Relaxed structures: R-3m KSmS2(10-14) on P4mm BaTiO3(210)

3 cells of KSmS2(10-14) on 3 of BaTiO3(210), with [3-2-1-1] along [1-21]; the film is strained by +3.2% and −2.8% in the plane and +0.0% along its normal. The learned potential PET-MAD placed the film on the substrate, for up to three pairs of terminations. DFT then relaxed up to 6 Å on each side of the interface, with the rest of the substrate held and the rest of the film rigid, and the same atoms of each slab alone.

The interface (33 Ba, 21 K, 99 O, 42 S, 21 Sm and 33 Ti atoms), relaxed in r2SCAN+rVV10:
249
Lattice="4.0379 8.891 0 -8.0758 8.891 0 0 0 51.84" pbc="T T F"
O -6.112 10.038 6.53
O -2.075 10.038 6.53
O 1.963 10.038 6.53
Ba -4.065 5.435 6.662
Ba -0.027 5.435 6.662
Ba -4.065 14.326 6.662
O -0.069 2.899 7.318
O -4.107 11.79 7.318
O -0.069 11.79 7.318
O -6.101 7.042 7.384
O -2.063 7.042 7.384
O 1.975 7.042 7.384
Ti -1.983 2.573 7.507
Ti -6.021 11.464 7.507
Ti -1.983 11.464 7.507
Ba -8.064 8.911 7.962
Ba -4.026 8.911 7.962
Ba 0.012 8.911 7.962
O -2.083 4.552 8.117
O 1.955 4.552 8.117
O -2.083 13.443 8.117
O -4.114 6.265 9.125
Ti -1.991 6.312 9.094
O -0.076 6.265 9.125
Ti 2.047 6.312 9.094
O -4.114 15.156 9.125
Ti -1.991 15.203 9.094
O -6.102 10.701 9.169
O -2.064 10.701 9.169
O 1.974 10.701 9.169
O -6.122 8.04 10.011
O -2.084 8.04 10.011
O 1.954 8.04 10.011
Ba 0.009 3.605 10.064
Ba -4.029 12.496 10.064
Ba 0.009 12.496 10.064
O -0.099 0.886 10.891
O -2.067 5.321 10.931
O 1.971 5.321 10.931
Ti -5.961 9.75 10.93
O -4.137 9.777 10.891
Ti -1.923 9.75 10.93
O -0.099 9.777 10.891
Ti 2.115 9.75 10.93
O -2.067 14.212 10.931
O -2.064 2.667 11.8
Ba -4.025 7.113 11.8
Ba 0.013 7.113 11.8
O -6.101 11.558 11.8
O -2.064 11.558 11.8
Ba -4.025 16.004 11.8
Ti -1.951 4.446 12.69
O -0.085 4.445 12.69
O -6.101 8.891 12.69
O -2.063 8.891 12.69
O 1.974 8.891 12.69
Ti -5.989 13.336 12.69
O -4.123 13.336 12.69
Ti -1.951 13.336 12.69
O -0.085 13.336 12.69
Ba 0.013 1.778 13.579
O -2.063 6.224 13.579
O 1.974 6.224 13.579
Ba -4.025 10.669 13.579
Ba 0.013 10.669 13.579
O -2.064 15.115 13.579
O -2.063 3.556 14.468
Ti -5.989 8.002 14.468
O -4.123 8.002 14.468
Ti -1.951 8.002 14.468
O -0.085 8.002 14.468
Ti 2.087 8.002 14.468
O -6.101 12.447 14.468
O -2.064 12.447 14.468
O -4.123 16.893 14.468
Ba -4.025 5.335 15.357
Ba 0.013 5.335 15.357
O -6.101 9.78 15.357
O -2.063 9.78 15.357
O 1.974 9.78 15.357
Ba -4.025 14.226 15.357
Ti -1.951 2.667 16.246
O -0.085 2.667 16.246
O -6.101 7.113 16.246
O -2.063 7.113 16.246
O 1.974 7.113 16.246
Ti -5.989 11.558 16.246
O -4.123 11.558 16.246
Ti -1.951 11.558 16.246
O -0.085 11.558 16.246
O -2.063 4.446 17.135
O 1.974 4.445 17.135
Ba -8.063 8.891 17.135
Ba -4.025 8.891 17.135
Ba 0.013 8.891 17.135
O -2.064 13.336 17.135
O -4.123 6.224 18.024
Ti -1.951 6.224 18.024
O -0.085 6.224 18.024
Ti 2.087 6.224 18.024
O -6.101 10.669 18.024
O -2.063 10.669 18.024
O 1.974 10.669 18.024
O -4.123 15.115 18.024
Ti -1.951 15.115 18.024
Ba 0.013 3.556 18.913
O -6.101 8.002 18.913
O -2.063 8.002 18.913
O 1.974 8.002 18.913
Ba -4.025 12.447 18.913
Ba 0.013 12.447 18.913
O -0.085 0.889 19.802
O -2.064 5.335 19.802
O 1.974 5.335 19.802
Ti -5.989 9.78 19.802
O -4.123 9.78 19.802
Ti -1.951 9.78 19.802
O -0.085 9.78 19.802
Ti 2.087 9.78 19.802
O -2.064 14.225 19.802
O -2.07 2.718 20.678
Ba 0.033 7.136 20.713
Ba -4.036 7.157 20.71
O -6.1 11.593 20.745
O -2.073 11.57 20.712
Ba -4.035 16.066 20.756
Ti -1.924 4.435 21.518
O 1.964 8.941 21.476
O -6.121 8.961 21.525
Ti -5.982 13.395 21.53
O -0.084 4.424 21.623
O -2.057 8.97 21.581
O -4.139 13.328 21.644
O -0.103 13.341 21.611
Ti -1.944 13.422 21.554
Ba -0.027 10.592 22.34
Ba -4.002 10.625 22.398
O -2.055 15.087 22.442
Ba 0.01 1.659 22.463
O 1.936 6.146 22.486
O -2.072 6.22 22.498
O -2.075 3.537 23.305
O -0.064 7.936 23.302
O -4.129 8.057 23.279
Ti -1.903 7.926 23.409
O -4.181 16.805 23.412
O -2.054 12.479 23.503
Ti 2.014 7.825 23.605
Ti -5.954 7.97 23.559
O -6.084 12.426 23.628
Ba -3.976 5.487 24.239
O 1.943 9.64 24.151
Ba -0.153 5.206 24.43
O -6.182 9.779 24.351
Ba -4.007 14.333 24.396
O -1.883 9.827 24.541
Ti 1.696 11.317 24.775
O -6.006 6.979 25.01
Ti -5.688 11.381 25.036
O -2.121 7.276 25.051
Ti -1.896 11.511 25.059
O 1.875 6.868 25.156
O -0.027 11.885 25.17
O -3.894 11.741 25.36
O -1.054 2.917 25.759
K -7.912 8.961 26.464
S 1.407 3.456 26.881
Sm -1.752 8.636 26.922
S -4.398 9.212 27.428
S -1.316 6 27.547
Sm 1.398 6.388 27.502
K -5.042 6.254 27.579
S 1.088 9.039 27.641
S -1.523 11.681 27.554
S -3.99 14.717 27.735
K -2.472 3.226 27.843
Sm -4.15 11.874 27.864
S 1.293 6.144 30.322
S -1.513 9.086 30.329
K 0.591 2.987 30.421
K -4.753 8.873 30.529
Sm 1.257 8.921 30.503
S -4.196 12.06 30.544
K -1.995 6.003 30.561
Sm -1.388 11.795 30.615
Sm -4.013 14.917 30.552
S 1.398 11.71 30.749
S -1.226 14.612 30.675
S -3.977 17.669 30.67
S 1.394 8.937 33.367
S -1.298 11.9 33.367
S -3.99 14.864 33.367
Sm -2.579 2.868 33.517
Sm -5.271 5.832 33.517
K 0.788 5.829 33.516
Sm -7.963 8.795 33.517
K -1.903 8.793 33.516
K -4.595 11.756 33.516
S 0.181 2.722 33.666
S -2.511 5.686 33.666
S -5.203 8.649 33.666
S -2.484 2.854 36.352
S -5.176 5.817 36.352
S -7.868 8.781 36.352
Sm 0.273 2.712 36.503
Sm -2.419 5.676 36.503
Sm -5.111 8.64 36.503
K 0.948 8.637 36.502
K -1.744 11.6 36.502
K -4.436 14.564 36.502
S 0.341 5.53 36.652
S -2.351 8.494 36.652
S -5.043 11.457 36.652
S 0.368 2.698 39.338
S -2.324 5.662 39.338
S -5.016 8.625 39.338
Sm 0.433 5.52 39.489
Sm -2.259 8.484 39.489
K 3.8 8.481 39.488
Sm -4.951 11.447 39.489
K 1.108 11.445 39.488
K -1.584 14.408 39.488
S 0.501 8.338 39.638
S -2.191 11.302 39.638
S -4.883 14.265 39.638
S 0.457 5.563 42.248
S -2.235 8.527 42.248
S -4.927 11.49 42.248
K -0.11 2.416 42.42
K -2.802 5.379 42.42
K -5.494 8.343 42.42
Sm 0.515 8.314 42.412
Sm -2.177 11.277 42.412
Sm -4.869 14.241 42.412
S 3.304 8.129 42.478
S 0.612 11.092 42.478
S -2.08 14.056 42.478
Sm 3.421 8.229 45.116
Sm 0.729 11.192 45.116
Sm -1.963 14.156 45.116
S 0.629 8.407 45.157
S -2.063 11.371 45.157
S -4.755 14.335 45.157
S -0.649 2.004 45.48
S -3.341 4.968 45.48
K -0.007 5.204 45.457
S -6.033 7.931 45.48
K -2.699 8.168 45.457
K -5.391 11.132 45.457

The strained slab of R-3m KSmS2(10-14) alone (21 K, 42 S and 21 Sm atoms), relaxed in r2SCAN+rVV10:
84
Lattice="4.0379 8.891 0 -8.0758 8.891 0 0 0 32" pbc="T T F"
S -1.516 1.787 6.937
S -4.208 4.751 6.936
K 1.935 7.521 6.938
S -6.9 7.714 6.937
K -0.756 10.486 6.937
K -3.451 13.449 6.939
S 1.328 4.348 7.222
S -1.364 7.312 7.221
S -4.056 10.275 7.221
Sm -1.503 4.497 7.277
Sm -4.194 7.46 7.277
Sm -6.887 10.424 7.277
Sm 1.45 4.452 10.022
S -1.385 4.595 9.965
Sm -1.242 7.415 10.022
S -4.077 7.558 9.965
K 2.069 10.338 10.045
Sm -3.934 10.379 10.022
S -6.769 10.522 9.965
K -0.626 13.302 10.043
K -3.315 16.265 10.044
S 1.541 7.227 10.176
S -1.152 10.191 10.176
S -3.844 13.154 10.176
S 1.479 4.435 12.864
S -1.213 7.398 12.864
S -3.905 10.362 12.864
K -1.819 4.291 13.013
K -4.511 7.254 13.013
Sm 1.544 7.257 13.014
K -7.203 10.218 13.013
Sm -1.148 10.221 13.014
Sm -3.84 13.184 13.014
S 1.612 10.075 13.163
S -1.08 13.039 13.163
S -3.772 16.002 13.163
S 1.639 7.243 15.849
S -1.053 10.206 15.849
S -3.745 13.17 15.849
K 1.033 4.135 15.999
K -1.659 7.098 15.999
K -4.351 10.062 15.999
Sm 1.704 10.065 16
Sm -0.988 13.029 16
Sm -3.68 15.992 16
S 0.426 1.028 16.149
S -2.266 3.992 16.149
S -4.958 6.956 16.149
S 1.798 10.051 18.835
S -0.894 13.014 18.835
S -3.585 15.978 18.835
Sm -2.175 3.982 18.985
Sm -4.866 6.946 18.985
K 1.193 6.943 18.985
Sm -7.558 9.909 18.985
K -1.499 9.906 18.985
K -4.191 12.87 18.985
S 0.585 3.836 19.135
S -2.107 6.8 19.135
S -4.798 9.764 19.135
S -2.15 4.025 21.745
S -4.842 6.988 21.745
S -7.534 9.952 21.745
Sm 0.6 3.812 21.909
Sm -2.092 6.775 21.909
Sm -4.784 9.739 21.909
K 1.321 9.768 21.918
K -1.371 12.732 21.918
K -4.063 15.696 21.918
S 0.697 6.59 21.975
S -1.995 9.554 21.975
S -4.687 12.518 21.975
Sm 0.814 6.69 24.613
Sm -1.878 9.654 24.613
Sm -4.57 12.618 24.613
S 0.714 3.906 24.654
S -1.978 6.869 24.654
S -4.67 9.833 24.654
K 0.078 0.702 24.954
K -2.614 3.666 24.954
K -5.306 6.63 24.954
S 0.782 9.357 24.977
S -1.91 12.32 24.977
S -4.602 15.284 24.977

The interface (33 Ba, 21 K, 99 O, 42 S, 21 Sm and 33 Ti atoms), relaxed in r2SCAN+rVV10:
249
Lattice="4.0379 8.891 0 -8.0758 8.891 0 0 0 53.76" pbc="T T F"
O -0.16 2.6 7.172
O -4.198 11.491 7.172
O -0.16 11.491 7.172
Ti -1.98 2.871 7.604
O -6.081 7.292 7.615
O -2.043 7.292 7.615
O 1.995 7.291 7.615
Ti -6.018 11.762 7.604
Ti -1.981 11.762 7.604
Ba -4.046 8.812 8.253
Ba -0.008 8.812 8.253
Ba -4.046 17.703 8.253
O -2.063 4.438 8.35
O 1.975 4.438 8.35
O -2.063 13.329 8.35
O -6.124 10.672 9.005
O -2.086 10.672 9.005
O 1.952 10.672 9.005
Ti -1.955 6.333 9.06
Ti 2.083 6.333 9.06
Ti -1.955 15.224 9.06
O -4.13 6.262 9.286
O -0.093 6.262 9.286
O -4.13 15.153 9.286
Ba 0.005 3.646 10.193
O -6.126 8.058 10.163
O -2.088 8.058 10.163
O 1.95 8.058 10.163
Ba -4.033 12.537 10.193
Ba 0.005 12.537 10.193
O -0.107 0.906 10.956
O -4.145 9.797 10.956
O -0.107 9.797 10.956
O -2.07 5.273 11.107
O 1.968 5.273 11.107
Ti -5.981 9.711 11.094
Ti -1.943 9.711 11.094
Ti 2.094 9.711 11.094
O -2.07 14.164 11.107
O -2.077 2.625 11.879
Ba -4.027 7.054 11.874
Ba 0.011 7.054 11.874
O -6.115 11.516 11.879
O -2.077 11.516 11.879
Ba -4.027 15.945 11.874
Ti -1.951 4.446 12.807
O -0.085 4.445 12.807
O -6.101 8.891 12.807
O -2.063 8.891 12.807
O 1.974 8.891 12.807
Ti -5.989 13.336 12.807
O -4.123 13.336 12.807
Ti -1.951 13.336 12.807
O -0.085 13.336 12.807
Ba 0.013 1.778 13.696
O -2.063 6.224 13.696
O 1.974 6.224 13.696
Ba -4.025 10.669 13.696
Ba 0.013 10.669 13.696
O -2.064 15.115 13.696
O -2.063 3.556 14.585
Ti -5.989 8.002 14.585
O -4.123 8.002 14.585
Ti -1.951 8.002 14.585
O -0.085 8.002 14.585
Ti 2.087 8.002 14.585
O -6.101 12.447 14.585
O -2.064 12.447 14.585
O -4.123 16.893 14.585
Ba -4.025 5.335 15.474
Ba 0.013 5.335 15.474
O -6.101 9.78 15.474
O -2.063 9.78 15.474
O 1.974 9.78 15.474
Ba -4.025 14.226 15.474
Ti -1.951 2.667 16.363
O -0.085 2.667 16.363
O -6.101 7.113 16.363
O -2.063 7.113 16.363
O 1.974 7.113 16.363
Ti -5.989 11.558 16.363
O -4.123 11.558 16.363
Ti -1.951 11.558 16.363
O -0.085 11.558 16.363
O -2.063 4.446 17.252
O 1.974 4.445 17.252
Ba -8.063 8.891 17.252
Ba -4.025 8.891 17.252
Ba 0.013 8.891 17.252
O -2.064 13.336 17.252
O -4.123 6.224 18.141
Ti -1.951 6.224 18.141
O -0.085 6.224 18.141
Ti 2.087 6.224 18.141
O -6.101 10.669 18.141
O -2.063 10.669 18.141
O 1.974 10.669 18.141
O -4.123 15.115 18.141
Ti -1.951 15.115 18.141
Ba 0.013 3.556 19.03
O -6.101 8.002 19.03
O -2.063 8.002 19.03
O 1.974 8.002 19.03
Ba -4.025 12.447 19.03
Ba 0.013 12.447 19.03
O -0.085 0.889 19.92
O -2.064 5.335 19.92
O 1.974 5.335 19.92
Ti -5.989 9.78 19.92
O -4.123 9.78 19.92
Ti -1.951 9.78 19.92
O -0.085 9.78 19.92
Ti 2.087 9.78 19.92
O -2.064 14.225 19.92
O -2.074 2.697 20.826
Ba -4.011 7.138 20.807
Ba 0.011 7.142 20.828
O -2.06 11.598 20.801
Ba -4.046 16.014 20.805
O -6.106 11.586 20.855
O -6.105 8.896 21.618
Ti -1.889 13.345 21.643
Ti -1.967 4.487 21.666
O 1.965 8.945 21.675
O -2.065 8.958 21.666
Ti -5.978 13.338 21.724
O -0.072 13.349 21.682
O -0.129 4.45 21.751
O -4.141 13.348 21.758
Ba -0.03 1.739 22.523
Ba -4.012 10.641 22.53
O -2.063 6.212 22.599
O 1.937 6.248 22.573
Ba 0.024 10.629 22.585
O -2.079 15.086 22.566
Ti -5.97 7.86 23.44
O -4.09 7.995 23.435
Ti 2.061 7.907 23.532
O -0.092 8.022 23.499
O -2.001 12.455 23.455
O -4.134 16.86 23.454
O -2.132 3.574 23.561
Ti -2.024 7.921 23.553
O -6.133 12.588 23.571
O -6.109 9.765 24.189
Ba -0.048 5.345 24.434
Ba -3.984 14.192 24.447
O 1.975 9.757 24.52
O -2.122 9.738 24.551
Ba -4.028 5.325 24.972
O -0.047 2.615 25.134
O -6.056 7.233 25.141
Ti -6.059 11.31 25.098
Ti -1.958 11.641 25.094
Ti -1.921 2.723 25.166
O 1.951 7.115 25.213
O -2.08 7.173 25.197
O -4.196 11.471 25.17
O -0.082 11.419 25.384
Ba -0.018 8.791 26.036
Ba -4.024 17.664 26.03
Ba -4.118 8.933 26.079
O -2.253 13.011 26.148
O -1.882 4.229 26.278
O -6.211 10.542 26.772
S 2.516 10.502 28.378
Sm -1.504 4.471 28.469
K -3.332 13.391 28.514
S -4.181 4.817 28.768
S -6.793 7.721 28.763
S 1.354 4.424 28.939
S -1.325 7.396 28.86
Sm -6.705 10.55 28.918
K -0.746 10.711 28.945
K 2.032 7.39 28.95
S -3.872 10.211 29.083
Sm -4.125 7.416 29.323
S -1.322 4.62 31.603
K 2.169 10.395 31.732
Sm 1.449 4.437 31.787
Sm -1.144 7.371 31.823
S -6.67 10.551 31.753
S -3.983 7.57 31.913
Sm -3.866 10.44 31.877
K -0.516 13.299 31.871
K -3.257 16.296 31.861
S 1.614 7.246 31.981
S -1.065 10.186 31.989
S -3.784 13.186 31.954
S 1.574 4.472 34.664
S -1.118 7.435 34.664
S -3.81 10.399 34.664
K -1.724 4.327 34.814
K -4.416 7.291 34.814
Sm 1.639 7.294 34.814
K -7.108 10.255 34.814
Sm -1.053 10.258 34.814
Sm -3.745 13.221 34.814
S 1.706 10.112 34.964
S -0.985 13.075 34.964
S -3.677 16.039 34.964
S 1.733 7.28 37.65
S -0.959 10.243 37.65
S -3.651 13.207 37.65
K 1.127 4.172 37.8
K -1.565 7.135 37.8
K -4.257 10.099 37.8
Sm 1.798 10.102 37.8
Sm -0.894 13.065 37.8
Sm -3.586 16.029 37.8
S -2.172 4.029 37.95
S -4.864 6.992 37.95
S -7.556 9.956 37.95
S 1.893 10.087 40.636
S -0.799 13.051 40.636
S -3.491 16.015 40.636
Sm -2.08 4.019 40.786
Sm -4.772 6.983 40.786
K 1.287 6.98 40.786
Sm -7.464 9.946 40.786
K -1.405 9.943 40.786
K -4.097 12.907 40.786
S 0.68 3.873 40.935
S -2.012 6.837 40.935
S -4.704 9.8 40.935
S -2.056 4.062 43.546
S -4.748 7.025 43.546
S -7.44 9.989 43.546
Sm 0.695 3.849 43.71
Sm -1.997 6.812 43.71
Sm -4.689 9.776 43.71
K 1.415 9.805 43.718
K -1.277 12.769 43.718
K -3.968 15.733 43.718
S 0.792 6.627 43.776
S -1.9 9.591 43.776
S -4.592 12.555 43.776
Sm 0.908 6.727 46.414
Sm -1.784 9.691 46.414
Sm -4.476 12.655 46.414
S 0.808 3.942 46.455
S -1.884 6.906 46.455
S -4.576 9.87 46.455
K 0.173 0.739 46.755
K -2.519 3.703 46.755
K -5.211 6.667 46.755
S 0.877 9.394 46.777
S -1.815 12.357 46.777
S -4.507 15.321 46.777
